Relaxed structures: InAs0.9375Sb0.0625/In0.0625Ga0.9375Sb on InAs(001)

Each layer is strained to the substrate's lattice, and an alloy is one quasirandom cell.

A superlattice of the two layers (As23Ga22In26Sb25), relaxed in r2SCAN:
96
Lattice="8.6069 0 0 0 8.6069 0 0 0 36.9869" pbc="T T T"
In 4.303 0.001 0.791
In 0 4.307 0.781
In 4.303 4.302 0.837
In 0 8.604 0.775
As 2.139 4.307 2.329
As 6.468 4.307 2.329
As 2.149 8.602 2.312
As 6.458 8.602 2.312
In 2.157 2.148 3.84
In 6.45 2.148 3.84
In 2.15 6.458 3.856
In 6.457 6.458 3.856
As 0 2.149 5.339
As 4.303 2.151 5.374
As 0 6.457 5.382
As 4.303 6.456 5.383
In 0 0.023 6.876
In 4.303 0.002 6.909
In 0 4.28 6.876
In 4.303 4.301 6.909
As 2.133 0.023 8.413
As 6.474 0.023 8.413
As 2.134 4.28 8.417
As 6.473 4.28 8.417
In 2.06 6.458 9.895
In 6.546 6.458 9.895
In 2.145 2.148 9.983
In 6.462 2.148 9.983
As 0 2.147 11.521
As 4.303 2.139 11.507
As 0 6.459 11.521
Sb 4.303 6.466 11.51
In 0 4.299 13.048
In 0 0.004 13.064
In 4.303 0.09 13.148
In 4.303 4.212 13.104
As 2.13 0.018 14.638
As 6.477 0.018 14.638
As 2.148 4.285 14.592
As 6.459 4.285 14.592
In 2.174 6.434 16.118
In 6.433 6.434 16.118
In 2.15 2.173 16.156
In 6.457 2.173 16.156
As 0 6.35 17.612
As 4.303 2.152 17.704
As 0 2.254 17.662
As 4.303 6.454 17.697
Ga 0 4.313 19.036
Ga 4.303 4.304 19.028
In 0 8.594 19.027
Ga 4.303 8.606 19.031
Sb 2.154 4.308 20.574
Sb 6.452 4.308 20.574
Sb 2.238 8.604 20.653
Sb 6.369 8.604 20.653
Ga 2.17 2.172 22.134
Ga 6.437 2.172 22.134
Ga 2.172 6.436 22.141
Ga 6.435 6.436 22.141
Sb 0 2.153 23.655
Sb 4.303 2.164 23.683
Sb 4.303 6.443 23.69
Sb 0 6.455 23.658
Ga 0 0.001 25.201
Ga 4.303 0.002 25.208
Ga 0 4.303 25.198
Ga 4.303 4.302 25.204
Sb 2.151 0.001 26.748
Sb 6.456 0.001 26.748
Sb 2.164 4.303 26.723
Sb 6.443 4.303 26.723
Ga 2.171 2.168 28.269
Ga 6.436 2.168 28.269
Ga 2.171 6.44 28.269
Ga 6.436 6.44 28.269
Sb 0 2.236 29.761
Sb 4.303 2.151 29.839
Sb 0 6.373 29.759
Sb 4.303 6.457 29.839
In 0 0 31.392
Ga 4.303 0.001 31.388
Ga 0 4.305 31.38
Ga 4.303 4.303 31.38
Sb 2.154 4.304 32.923
Sb 6.453 4.304 32.923
Sb 2.241 0 33.015
Sb 6.366 -0.001 33.015
Ga 2.172 2.176 34.501
Ga 6.435 2.176 34.501
Ga 2.178 6.432 34.504
Ga 6.429 6.432 34.504
Sb 0 2.155 36.001
Sb 4.303 2.178 36.043
Sb 0 6.453 35.994
Sb 4.303 6.429 36.05
